Relaxed surfaces of AgNaAs2Te2Ba4 (Pmmn)

Miller indices refer to the conventional cell with roughly a = 4.8 Å, b = 16.4 Å, c = 8.5 Å. A slab's termination, or an adsorbate's site, needn't be the most stable one. Unless it was free, the lattice is the bulk crystal's, which may come from another functional.

A (001) slab (4 Ag, 8 As, 16 Ba, 4 Na and 8 Te atoms), relaxed in r2SCAN+rVV10:
40
Lattice="4.8071 0 0 0 16.9312 0 0 0 36.7446" pbc="T T F"
Na 3.605 12.698 7.858
As 1.202 12.698 9.473
Ba 3.605 10.571 10.8
Ba 3.605 14.825 10.8
Te 1.202 0.088 12.029
Te 1.202 8.378 12.029
Ag 1.202 12.698 12.136
As 3.605 12.698 13.447
Ba 3.605 2.034 13.58
Ba 3.605 6.432 13.58
Ba 1.202 10.489 14.781
Ba 1.202 14.908 14.781
As 1.202 4.233 14.863
Ag 3.605 4.233 16.241
Te 3.605 8.541 16.267
Na 3.605 12.698 16.316
Te 3.605 16.856 16.267
Ba 1.202 2.096 17.617
Ba 1.202 6.37 17.617
As 1.202 12.698 17.795
As 3.605 4.233 18.95
Ba 3.605 10.561 19.128
Ba 3.605 14.836 19.128
Na 1.202 4.233 20.429
Te 1.202 0.076 20.478
Te 1.202 8.39 20.478
Ag 1.202 12.698 20.504
As 3.605 12.698 21.882
Ba 3.605 2.024 21.963
Ba 3.605 6.442 21.963
Ba 1.202 10.499 23.165
Ba 1.202 14.898 23.165
As 1.202 4.233 23.298
Ag 3.605 4.233 24.609
Te 3.605 8.554 24.716
Te 3.605 16.843 24.716
Ba 1.202 2.106 25.944
Ba 1.202 6.36 25.944
As 3.605 4.233 27.272
Na 1.202 4.233 28.887

A (011) slab (4 Ag, 8 As, 16 Ba, 4 Na and 8 Te atoms), relaxed in r2SCAN+rVV10:
40
Lattice="4.8071 0 0 0 18.9041 0 0 0 30.7933" pbc="T T F"
Na 3.605 9.617 8.106
Ba 3.605 3.589 8.553
As 1.202 11.064 9.351
Ba 3.605 13.409 9.445
Te 3.605 6.672 9.488
Te 1.202 16.07 9.625
Ba 3.605 18.427 10.176
As 1.202 2.226 10.263
Ba 3.605 9.723 11.4
Ag 3.605 2.78 11.67
Ag 1.202 12.278 11.675
Ba 1.202 5.471 11.764
As 3.605 12.92 12.889
Ba 1.202 15.419 13.04
Te 3.605 17.907 13.512
Te 1.202 8.365 13.606
Ba 1.202 1.546 13.84
As 3.605 4.013 13.982
Ba 1.202 11.522 14.965
Na 1.202 4.835 15.248
Na 3.605 14.069 15.545
Ba 3.605 7.382 15.829
As 1.202 14.891 16.812
Ba 3.605 17.358 16.953
Te 3.605 10.539 17.188
Te 1.202 0.997 17.281
Ba 3.605 3.485 17.753
As 1.202 5.984 17.905
Ba 3.605 13.433 19.029
Ag 3.605 6.626 19.118
Ag 1.202 16.124 19.124
Ba 1.202 9.181 19.393
As 3.605 16.678 20.531
Ba 1.202 0.477 20.617
Te 3.605 2.834 21.168
Ba 1.202 5.495 21.348
Te 1.202 12.232 21.305
As 3.605 7.84 21.442
Ba 1.202 15.316 22.241
Na 1.202 9.287 22.687

A (021) slab (4 Ag, 8 As, 16 Ba, 4 Na and 8 Te atoms), relaxed in r2SCAN+rVV10 with the first 18 atoms held:
40
Lattice="4.8071 0 0 0 23.8635 0 0 0 26.6608" pbc="T T F"
Ba 1.202 0.944 11.336
Ba 3.605 7.08 11.358
Na 1.202 4.458 11.812
Te 3.605 10.507 11.767
Ag 1.202 16.421 11.843
Te 3.605 22.31 11.895
Ba 1.202 19.877 12.229
Ba 3.605 13.932 12.4
As 3.605 17.366 12.795
As 1.202 6.498 13.866
Ba 1.202 9.931 14.261
Ba 3.605 3.986 14.431
Te 1.202 1.554 14.765
Ag 3.605 7.443 14.817
Na 3.605 19.406 14.849
Te 1.202 13.356 14.894
Ba 1.202 16.783 15.303
Ba 3.605 22.92 15.324
As 1.202 0.591 8.121
Ba 1.202 3.952 8.433
Ba 3.605 22.146 8.354
Na 3.605 13.862 8.548
Ag 3.605 1.545 8.834
Te 1.202 19.499 8.763
Te 1.202 7.484 8.963
Ba 1.202 10.753 9.535
Ba 3.605 17.234 9.457
As 1.202 14.389 9.959
As 3.605 3.576 10.717
As 1.202 20.287 15.944
As 3.605 9.474 16.701
Ba 3.605 13.11 17.126
Ba 1.202 6.63 17.204
Te 3.605 16.38 17.698
Ag 1.202 22.319 17.827
Te 3.605 4.365 17.898
Na 1.202 10.002 18.113
Ba 3.605 19.911 18.227
Ba 1.202 1.718 18.307
As 3.605 23.272 18.54

A (032) slab (8 Ag, 16 As, 32 Ba, 8 Na and 16 Te atoms), relaxed in r2SCAN+rVV10 with the first 38 atoms held:
80
Lattice="4.8071 0 0 0 42.2252 0 0 0 30.9107" pbc="T T F"
Te 3.605 17.265 12.129
Ba 3.605 35.986 12.239
As 3.605 12.244 12.322
As 1.202 33.457 12.457
Ba 1.202 4.677 12.722
Ba 3.605 25.889 12.817
Ag 3.605 2.135 12.922
Na 1.202 23.228 12.896
Te 3.605 29.224 13.706
Te 1.202 7.978 13.833
Na 3.605 13.974 14.643
Ag 1.202 35.067 14.617
Ba 1.202 11.313 14.722
Ba 3.605 32.525 14.817
As 3.605 3.745 15.082
As 1.202 24.958 15.218
Ba 1.202 1.216 15.3
Te 1.202 19.937 15.41
Ba 3.605 22.392 15.423
Ba 1.202 38.435 15.488
Te 3.605 40.89 15.501
Ba 3.605 17.385 15.61
As 3.605 35.868 15.693
As 1.202 14.856 15.828
Ba 1.202 28.301 16.094
Ba 3.605 7.288 16.189
Na 1.202 4.627 16.268
Ag 3.605 25.759 16.293
Te 3.605 10.623 17.078
Te 1.202 31.602 17.205
Ag 1.202 16.466 17.989
Na 3.605 37.598 18.015
Ba 1.202 34.937 18.093
Ba 3.605 13.924 18.189
As 3.605 27.369 18.454
As 1.202 6.357 18.589
Ba 1.202 24.84 18.672
Te 1.202 1.336 18.781
Na 3.605 8.187 8.219
Te 1.202 14.86 8.533
Ba 3.605 17.448 8.565
As 1.202 19.869 8.704
Ba 3.605 12.258 8.828
As 1.202 9.851 9.172
Ag 3.605 20.662 9.535
Ba 1.202 23.112 9.5
Ba 3.605 2.365 9.719
Te 3.605 5.51 10.219
Te 1.202 26.528 10.495
Na 3.605 32.775 10.994
Ag 1.202 11.421 11.26
Ba 3.605 8.875 11.467
Ba 1.202 29.68 11.45
As 1.202 1.274 11.682
As 3.605 22.426 11.735
Ba 1.202 14.795 11.928
Ba 1.202 19.743 11.936
Te 1.202 38.466 11.952
Ba 3.605 40.933 12.107
Ba 1.202 19.893 18.804
Ba 3.605 3.806 18.982
Te 3.605 22.36 18.958
Ba 3.605 41.083 18.975
As 3.605 17.327 19.229
As 1.202 38.4 19.176
Ba 1.202 9.726 19.444
Ba 3.605 31.146 19.46
Ag 3.605 7.18 19.651
Na 1.202 28.051 19.917
Te 3.605 34.298 20.416
Te 1.202 13.091 20.692
Ba 1.202 16.236 21.191
Ba 3.605 37.714 21.411
Ag 1.202 40.164 21.376
As 3.605 8.75 21.739
Ba 1.202 6.343 22.082
As 3.605 40.957 22.207
Ba 1.202 1.153 22.346
Te 3.605 3.741 22.378
Na 1.202 10.414 22.692
